Relaxed structures from a DFT study of SiMe2(NMe2)2 adsorbed on bare bixbyite In2O3(111)

They can include metastable forms and reference structures, such as a clean host or a free molecule. Learned potentials proposed many of the starting structures, and made any amorphous part.

A slab (C6H18In48N2O72Si), relaxed in r2SCAN+rVV10 with the first 40 atoms held:
147
Lattice="14.3236 0 0 -7.1618 12.4046 0 0 0 29" pbc="T T F"
O -0.072 6.263 5
O 1.769 9.211 5
O -1.705 9.331 5
O 3.417 6.011 5.369
O -3.668 6.436 5.37
O 0.243 12.359 5.369
O 10.505 0.03 5.508
O 8.788 2.981 5.468
O 1.933 3.287 5.507
O 5.347 3.3 5.468
O 7.343 6.12 5.468
O 9.039 9.083 5.508
In -0.003 8.268 5.784
In 6.966 1.944 5.857
In 9.152 5.06 5.857
In 5.36 5.396 5.857
In -1.804 5.543 5.966
In 3.259 8.071 5.965
In -1.462 11.191 5.966
In 10.611 2.016 6.104
In 3.6 2.203 6.105
In 1.517 5.307 6.093
In 7.268 8.181 6.105
In -3.327 8.433 6.094
In 1.802 11.065 6.093
In 0.326 2.225 6.333
In -5.4 11.005 6.333
In 5.066 11.575 6.333
O 1.904 0.682 6.372
O 12.775 1.308 6.37
O 6.798 10.41 6.373
O 5.116 0.781 6.595
O 11.085 4.04 6.595
O 5.277 7.579 6.595
O -0.346 4.232 6.854
O 3.665 9.989 6.854
O -3.326 10.585 6.854
O 1.596 7.308 7.069
O -1.633 7.364 7.07
O 0.03 10.133 7.069
O 7.219 2.196 7.958
O 5.452 5.055 7.957
O 8.798 5.15 7.951
O 10.516 1.81 8.237
O 3.477 2.383 8.234
O 7.487 8.204 8.235
O 1.934 4.86 8.365
O -3.917 8.292 8.362
O 1.971 11.642 8.374
O 0.307 1.987 8.466
O -5.597 11.136 8.47
O 5.28 11.683 8.469
In 10.526 3.981 8.746
In 2.045 0.825 8.81
In 5.363 1.279 8.767
In 12.58 1.363 8.829
In 5.601 7.127 8.752
In 6.85 10.221 8.825
In -0.002 4.131 8.969
In 7.158 4.133 8.966
In -3.572 10.326 8.979
In 3.575 10.34 8.967
In 1.741 6.904 9.106
In -2.046 7.454 9.127
In 0.289 10.464 9.139
In 8.709 1.139 9.204
In 3.794 4.279 9.184
In 8.97 6.974 9.178
O -0.301 6.271 9.462
O 1.888 8.986 9.456
O -1.581 9.542 9.505
O -1.935 3.402 9.586
O 5.183 9.033 9.583
O -3.262 12.377 9.559
O 10.841 5.87 9.691
O 3.801 6.458 9.713
O 6.845 0.085 9.762
O 5.51 3.121 9.981
O 8.867 3.225 9.984
O 7.097 6.068 9.984
O 1.628 0.921 10.869
O 12.74 0.97 10.883
O 7.122 10.558 10.88
O 0.341 4.033 11.095
O -3.842 10.082 11.098
O 3.5 10.688 11.09
O 3.24 4.234 11.348
O 9.195 7.482 11.339
O 9.076 0.71 11.357
O -1.933 7.545 11.488
O 0.357 10.232 11.517
In -0.334 6.04 11.589
O 1.542 6.957 11.595
In 2.098 9.091 11.576
In -1.764 9.657 11.691
In 10.723 6.052 11.809
In 3.711 6.258 11.839
In 5.354 9.614 11.849
In -3.843 12.261 11.79
In 7.122 0.057 11.944
In -1.515 2.969 11.865
In 11.076 0.21 11.966
In 1.805 2.737 11.985
In 8.62 9.487 11.953
In 8.968 2.886 12.078
In 5.175 3.216 12.074
In 7.358 6.332 12.079
In 0.006 0.007 12.167
O -1.914 11.667 12.367
O 6.986 2.186 12.484
O -1.928 4.987 12.469
O 8.983 4.979 12.492
O 5.534 5.301 12.487
O 3.811 8.245 12.45
O 3.661 1.852 12.604
O 10.912 2.269 12.607
O 6.92 8.327 12.583
O 0.077 2.01 12.962
O -5.445 11.349 12.951
O 5.387 11.47 12.959
H 2.394 11.276 13.786
H -3.456 8.357 13.899
H -1.398 7.404 13.959
H 1.331 9.873 13.982
H -3.726 10.112 14.043
N -1.684 9.48 14.107
H 0.089 8.311 14.268
N 0.376 11.745 14.251
H 4.714 0.65 14.407
C -3.125 9.273 14.402
C 1.555 10.869 14.362
C -0.973 8.248 14.509
H 8.786 1.012 14.571
H 7.07 1.332 14.829
Si -1.127 11.005 14.943
C 7.857 0.598 14.977
C -2.419 12.308 15.202
H -3.424 11.884 15.265
H 1.896 10.77 15.398
H -3.312 9.141 15.476
H -1.075 8.039 15.578
H 8.019 0.417 16.046
H 4.938 0.403 16.155
H 0.185 9.681 16.677
C -0.631 10.404 16.654
H -1.491 9.938 17.143
H -0.342 11.25 17.28

A slab (C6H18In48N2O72Si), relaxed in r2SCAN+rVV10 with the first 40 atoms held:
147
Lattice="14.3236 0 0 -7.1618 12.4046 0 0 0 29" pbc="T T F"
O -0.072 6.263 5
O 1.769 9.211 5
O -1.705 9.331 5
O 3.417 6.011 5.369
O -3.668 6.436 5.37
O 0.243 12.359 5.369
O 10.505 0.03 5.508
O 8.788 2.981 5.468
O 1.933 3.287 5.507
O 5.347 3.3 5.468
O 7.343 6.12 5.468
O 9.039 9.083 5.508
In -0.003 8.268 5.784
In 6.966 1.944 5.857
In 9.152 5.06 5.857
In 5.36 5.396 5.857
In -1.804 5.543 5.966
In 3.259 8.071 5.965
In -1.462 11.191 5.966
In 10.611 2.016 6.104
In 3.6 2.203 6.105
In 1.517 5.307 6.093
In 7.268 8.181 6.105
In -3.327 8.433 6.094
In 1.802 11.065 6.093
In 0.326 2.225 6.333
In -5.4 11.005 6.333
In 5.066 11.575 6.333
O 1.904 0.682 6.372
O 12.775 1.308 6.37
O 6.798 10.41 6.373
O 5.116 0.781 6.595
O 11.085 4.04 6.595
O 5.277 7.579 6.595
O -0.346 4.232 6.854
O 3.665 9.989 6.854
O -3.326 10.585 6.854
O 1.596 7.308 7.069
O -1.633 7.364 7.07
O 0.03 10.133 7.069
O 7.222 2.19 7.958
O 5.462 5.05 7.952
O 8.806 5.155 7.955
O 10.515 1.813 8.236
O 3.476 2.381 8.231
O 7.489 8.205 8.234
O 1.927 4.876 8.368
O -3.922 8.286 8.355
O 1.976 11.636 8.377
O 0.31 1.992 8.466
O -5.606 11.145 8.463
O 5.266 11.68 8.473
In 10.53 3.986 8.748
In 5.607 7.126 8.747
In 2.047 0.829 8.817
In 5.365 1.272 8.769
In 12.582 1.364 8.818
In 6.843 10.225 8.816
In 0.003 4.141 8.972
In 7.161 4.131 8.963
In -3.599 10.33 8.956
In 3.557 10.316 8.992
In 1.743 6.934 9.123
In -2.051 7.441 9.113
In 0.308 10.456 9.146
In 8.707 1.134 9.204
In 3.792 4.277 9.166
In 8.97 6.975 9.187
O -1.589 9.534 9.441
O -0.302 6.289 9.484
O -1.93 3.406 9.578
O 1.881 8.993 9.551
O 5.185 9.034 9.57
O -3.261 12.372 9.565
O 10.85 5.879 9.709
O 3.804 6.448 9.683
O 6.838 0.076 9.771
O 5.514 3.117 9.973
O 8.869 3.23 9.975
O 7.098 6.069 9.987
O 1.634 0.918 10.874
O 12.753 0.972 10.869
O 7.13 10.548 10.871
O 0.347 4.042 11.096
O -3.869 10.083 11.065
O 3.49 10.677 11.126
O 9.074 0.711 11.343
O 3.246 4.218 11.328
O 9.2 7.484 11.345
O 0.315 10.257 11.52
In -0.319 6.054 11.612
O 1.554 6.962 11.635
O -1.914 7.591 11.559
In -1.797 9.685 11.561
In 10.729 6.071 11.834
In 3.724 6.235 11.8
In 2.073 9.123 11.762
In 5.37 9.61 11.817
In -3.845 12.254 11.822
In 11.082 0.213 11.933
In -1.506 2.976 11.851
In 7.116 0.038 11.961
In 1.809 2.735 11.982
In 8.62 9.484 11.975
In 8.979 2.885 12.06
In 5.182 3.203 12.065
In 7.359 6.328 12.085
In 0.01 0.009 12.16
O 3.888 8.197 12.383
O -1.928 11.596 12.404
O 6.997 2.177 12.481
O -1.922 4.997 12.458
O 8.988 4.977 12.492
O 5.542 5.281 12.483
O 3.669 1.844 12.604
O 10.925 2.273 12.581
O 6.929 8.324 12.599
O -5.453 11.347 12.947
O 5.396 11.475 12.947
O 0.08 2.014 12.957
H -0.962 8.733 13.766
H 9.673 0.099 14.209
H 2.546 7.446 14.315
N 1.861 9.427 14.293
H 3.52 10.797 14.286
H 8.598 1.488 14.419
H 0.783 7.582 14.379
H -1.908 10.113 14.375
N 0.431 12.051 14.362
H 3.929 9.119 14.518
H 6.349 1.329 14.565
C -1.081 9.436 14.597
C 8.779 0.454 14.717
C 1.717 8.014 14.735
H -1.665 12.206 14.732
C 3.195 9.882 14.774
C 6.415 0.325 14.985
Si 0.493 10.364 14.964
H -1.36 8.832 15.465
H 8.976 0.451 15.795
H 1.759 7.924 15.827
H 3.203 10.029 15.86
H 6.533 0.398 16.071
C 0.678 10.446 16.825
H 0.861 9.451 17.236
H 1.483 11.095 17.17
H -0.252 10.803 17.273

A slab (C6H18In48N2O72Si), relaxed in r2SCAN+rVV10 with the first 40 atoms held:
147
Lattice="14.3236 0 0 -7.1618 12.4046 0 0 0 29" pbc="T T F"
O -0.072 6.263 5
O 1.769 9.211 5
O -1.705 9.331 5
O 3.417 6.011 5.369
O -3.668 6.436 5.37
O 0.243 12.359 5.369
O 10.505 0.03 5.508
O 8.788 2.981 5.468
O 1.933 3.287 5.507
O 5.347 3.3 5.468
O 7.343 6.12 5.468
O 9.039 9.083 5.508
In -0.003 8.268 5.784
In 6.966 1.944 5.857
In 9.152 5.06 5.857
In 5.36 5.396 5.857
In -1.804 5.543 5.966
In 3.259 8.071 5.965
In -1.462 11.191 5.966
In 10.611 2.016 6.104
In 3.6 2.203 6.105
In 1.517 5.307 6.093
In 7.268 8.181 6.105
In -3.327 8.433 6.094
In 1.802 11.065 6.093
In 0.326 2.225 6.333
In -5.4 11.005 6.333
In 5.066 11.575 6.333
O 1.904 0.682 6.372
O 12.775 1.308 6.37
O 6.798 10.41 6.373
O 5.116 0.781 6.595
O 11.085 4.04 6.595
O 5.277 7.579 6.595
O -0.346 4.232 6.854
O 3.665 9.989 6.854
O -3.326 10.585 6.854
O 1.596 7.308 7.069
O -1.633 7.364 7.07
O 0.03 10.133 7.069
O 7.214 2.199 7.954
O 5.453 5.048 7.954
O 8.807 5.154 7.956
O 10.518 1.821 8.234
O 3.47 2.381 8.234
O 7.492 8.199 8.236
O 1.944 4.862 8.356
O -3.91 8.298 8.374
O 1.968 11.641 8.37
O 0.306 1.978 8.463
O -5.589 11.126 8.473
O 5.277 11.682 8.466
In 5.347 1.291 8.75
In 5.604 7.127 8.747
In 2.044 0.815 8.816
In 12.575 1.363 8.823
In 10.532 4.008 8.772
In 6.847 10.216 8.814
In 0.009 4.123 8.956
In 7.159 4.133 8.962
In -3.553 10.327 8.993
In 3.572 10.341 8.969
In 1.742 6.908 9.11
In -2.057 7.442 9.142
In 0.282 10.452 9.122
In 8.717 1.145 9.18
In 3.795 4.279 9.185
In 8.982 6.97 9.2
O -0.303 6.26 9.427
O 1.865 9.002 9.477
O -1.567 9.545 9.547
O -1.929 3.403 9.575
O 5.174 9.031 9.576
O -3.256 12.377 9.576
O 6.831 0.072 9.705
O 3.807 6.457 9.705
O 10.822 5.879 9.771
O 5.513 3.114 9.987
O 8.857 3.211 9.976
O 7.088 6.065 9.976
O 1.624 0.91 10.868
O 12.706 0.97 10.879
O 7.103 10.563 10.864
O 0.352 4.02 11.069
O -3.827 10.083 11.127
O 3.491 10.691 11.091
O 9.038 0.698 11.349
O 3.239 4.23 11.348
O 9.16 7.508 11.34
In -0.33 6.018 11.544
O 1.547 6.952 11.537
O -1.906 7.543 11.453
In 2.088 9.106 11.599
O 0.359 10.265 11.639
In 7.045 0.095 11.826
In -1.534 2.974 11.84
In 3.705 6.259 11.828
In -1.768 9.621 11.759
In 5.339 9.619 11.848
In -3.839 12.251 11.82
In 8.599 9.497 11.928
In 11.048 0.208 11.985
In 1.797 2.728 11.974
In 10.724 6.166 11.965
In 14.304 0.018 12.146
In 8.952 2.884 12.069
In 5.162 3.213 12.084
In 7.34 6.337 12.06
O -1.912 4.983 12.444
O -1.896 11.635 12.426
O 6.971 2.156 12.488
O 8.955 4.97 12.471
O 5.525 5.298 12.49
O 3.797 8.243 12.451
O 3.652 1.841 12.591
O 10.891 2.269 12.601
O 6.893 8.333 12.583
O 0.058 2.018 12.946
O -5.482 11.357 12.925
O 5.377 11.474 12.954
H 0.344 8.048 13.519
H -0.934 6.872 13.912
C -0.469 7.814 14.213
N -1.47 8.894 14.215
H 0.058 10.338 14.21
H 8.676 7.857 14.296
H -4.423 10.309 14.358
H 8.713 6.088 14.469
N -3.702 6.96 14.475
H 10.625 4.847 14.567
H -1.505 10.949 14.743
C 9.17 7.024 14.796
C -0.83 10.099 14.801
H -2.141 5.565 14.93
C -3.211 5.684 15.071
H -0.021 7.674 15.205
Si -2.907 8.416 15.171
C -4.048 9.861 15.286
H -0.515 9.924 15.837
H -3.525 10.661 15.818
H 8.996 7.121 15.876
H -4.921 9.607 15.891
H 10.874 5.635 16.138
C -2.35 7.984 16.904
H -1.604 7.191 16.959
H -1.945 8.867 17.402
H -3.212 7.659 17.492
